Relaxed structures: I41/a BaWO4(001) on I41/amd In2S3(001)

2 cells of BaWO4(001) on 1 of In2S3(001), with [110] along [010]; the film is strained by −3.6% and −3.6% in the plane and +3.2% along its normal. The learned potential PET-MAD placed the film on the substrate, for up to three pairs of terminations. DFT then relaxed up to 6 Å on each side of the interface, with the rest of the substrate held and the rest of the film rigid, and the same atoms of each slab alone.

The interface (12 Ba, 24 In, 48 O, 36 S and 12 W atoms), relaxed in r2SCAN+rVV10:
132
Lattice="7.6427 0 0 0 7.6427 0 0 0 56" pbc="T T F"
S 2.119 3.824 6.896
S 5.523 3.818 6.899
S 5.576 0 7.336
S 2.061 7.64 7.335
In 3.817 1.911 7.461
In 3.82 5.731 7.458
In -0.001 3.821 8.228
In 1.831 0 9.873
In 5.814 0.002 9.873
S 0.002 1.899 9.879
S 7.642 5.744 9.878
S 3.823 1.803 9.985
S 3.821 5.841 9.985
In 3.821 3.821 11.364
S 1.841 0 12.433
S 5.802 0 12.433
In 0 1.763 12.565
In 0 5.88 12.565
S 1.741 3.821 12.708
S 5.902 3.821 12.708
S 0 2.08 15.186
S 0 5.562 15.186
In 2.058 3.821 15.329
In 5.584 3.821 15.329
S 3.821 1.98 15.462
S 3.821 5.662 15.462
In 0 0 16.53
S 1.961 0 18.038
S 5.682 0 18.038
In 3.821 1.911 18.008
S 1.961 3.821 17.979
S 5.682 3.821 17.979
In 3.821 5.732 18.008
In 0 3.821 19.486
S 3.821 1.841 20.555
S 3.821 5.802 20.555
In 2.058 0 20.688
In 5.584 0 20.688
S 0 1.741 20.83
S 0 5.902 20.83
S 1.741 0 23.308
S 5.902 0 23.308
In 0 2.058 23.451
In 0 5.584 23.451
S 1.841 3.821 23.584
S 5.802 3.821 23.584
In 3.821 0 24.642
S 3.863 1.977 26.121
S 7.602 1.958 26.116
In 1.888 3.75 26.133
In 5.754 3.895 26.133
S 0.04 5.687 26.116
S 3.777 5.668 26.121
In 0.002 0.001 27.671
In 3.958 1.949 28.73
S 2.046 3.709 28.681
S 5.595 3.936 28.681
In 3.684 5.696 28.732
S 2.049 0.068 29.064
S 5.591 7.578 29.057
O 4.076 1.868 31.012
O 6.857 2.473 31.044
O 3.567 5.778 31.015
O 0.785 5.163 31.054
Ba 1.627 2.004 31.849
Ba 6.019 5.696 31.853
W 5.534 2.001 32.076
W 2.104 5.673 32.076
O 6.042 0.503 32.915
O 1.581 7.185 32.883
O 5.339 3.412 33.138
O 2.293 4.286 33.168
O 3.447 1.423 34.122
O 4.189 6.268 34.117
O 0.36 2.424 34.167
O 7.276 5.269 34.175
Ba 0.01 0.025 35.169
W 3.828 0.025 35.16
W 0.007 3.846 35.179
Ba 3.832 3.845 35.241
O 5.227 0.381 36.209
O 6.256 3.486 36.213
O 1.406 4.202 36.209
O 2.434 7.308 36.213
O 0.521 1.572 37.369
O 3.316 2.289 37.366
O 4.342 5.394 37.369
O 7.138 6.11 37.366
W 1.92 1.93 38.406
Ba 5.74 1.93 38.411
Ba 1.918 5.752 38.411
W 5.741 5.751 38.406
O 2.277 0.536 39.448
O 1.561 3.325 39.446
O 6.099 4.357 39.448
O 5.382 7.147 39.446
O 7.291 1.417 40.613
O 4.188 2.447 40.612
O 3.469 5.239 40.613
O 0.367 6.269 40.612
W 0.008 0.022 41.652
Ba 3.831 0.02 41.65
Ba 0.01 3.842 41.65
W 3.83 3.843 41.652
O 1.406 0.381 42.69
O 2.434 3.486 42.694
O 5.227 4.202 42.69
O 6.256 7.308 42.694
O 4.342 1.572 43.85
O 7.138 2.289 43.847
O 0.521 5.394 43.85
O 3.316 6.11 43.847
Ba 1.92 1.931 44.887
W 5.741 1.931 44.884
W 1.919 5.753 44.884
Ba 5.741 5.753 44.887
O 6.133 0.531 45.908
O 5.345 3.332 45.907
O 2.312 4.353 45.908
O 1.524 7.154 45.907
O 3.41 1.479 47.112
O 0.418 2.389 47.091
O 7.232 5.3 47.112
O 4.24 6.21 47.091
W 3.827 0.016 48.062
W 0.006 3.837 48.062
Ba 0.01 0.023 48.162
Ba 3.832 3.845 48.162
O 5.209 0.393 49.09
O 6.269 3.44 49.088
O 1.388 4.214 49.09
O 2.448 7.262 49.088

The strained slab of I41/a BaWO4(001) alone (12 Ba, 48 O and 12 W atoms), relaxed in r2SCAN+rVV10:
72
Lattice="7.6427 0 0 0 7.6427 0 0 0 32" pbc="T T F"
O 4.344 1.519 6.968
O 7.101 2.252 6.962
O 0.523 5.339 6.967
O 3.28 6.073 6.961
Ba 1.905 1.956 7.882
Ba 5.726 5.777 7.882
W 5.715 1.923 8.001
W 1.894 5.745 8.001
O 5.309 3.41 8.922
O 1.487 7.232 8.921
O 6.092 0.484 9.003
O 2.272 4.306 9.004
O 3.423 1.438 10.123
O 0.366 2.445 10.111
O 7.244 5.26 10.123
O 4.188 6.267 10.111
W 3.827 0.032 11.141
W 0.006 3.854 11.141
Ba 0.011 0.031 11.156
Ba 3.833 3.852 11.156
O 5.228 0.386 12.178
O 6.256 3.491 12.182
O 1.406 4.207 12.178
O 2.435 7.313 12.182
O 0.521 1.577 13.338
O 3.317 2.294 13.336
O 4.343 5.399 13.338
O 7.138 6.115 13.336
W 1.92 1.935 14.375
Ba 5.74 1.935 14.38
Ba 1.919 5.757 14.38
W 5.742 5.756 14.375
O 2.278 0.541 15.418
O 1.561 3.33 15.415
O 6.099 4.362 15.418
O 5.383 7.152 15.415
O 7.291 1.422 16.582
O 4.189 2.453 16.582
O 3.47 5.244 16.582
O 0.367 6.274 16.582
W 0.009 0.027 17.622
Ba 3.832 0.025 17.619
Ba 0.01 3.847 17.619
W 3.83 3.848 17.622
O 1.406 0.386 18.659
O 2.435 3.491 18.663
O 5.228 4.207 18.659
O 6.256 7.313 18.663
O 4.343 1.577 19.819
O 7.138 2.294 19.817
O 0.521 5.399 19.819
O 3.317 6.115 19.817
Ba 1.921 1.936 20.856
W 5.741 1.937 20.854
W 1.92 5.758 20.854
Ba 5.742 5.758 20.856
O 6.133 0.536 21.878
O 5.346 3.337 21.876
O 2.312 4.358 21.878
O 1.524 7.159 21.876
O 3.411 1.484 23.081
O 0.419 2.394 23.061
O 7.232 5.305 23.081
O 4.24 6.215 23.061
W 3.827 0.021 24.031
W 0.006 3.842 24.031
Ba 0.01 0.029 24.131
Ba 3.832 3.85 24.131
O 5.21 0.398 25.059
O 6.27 3.445 25.058
O 1.388 4.22 25.059
O 2.449 7.267 25.058
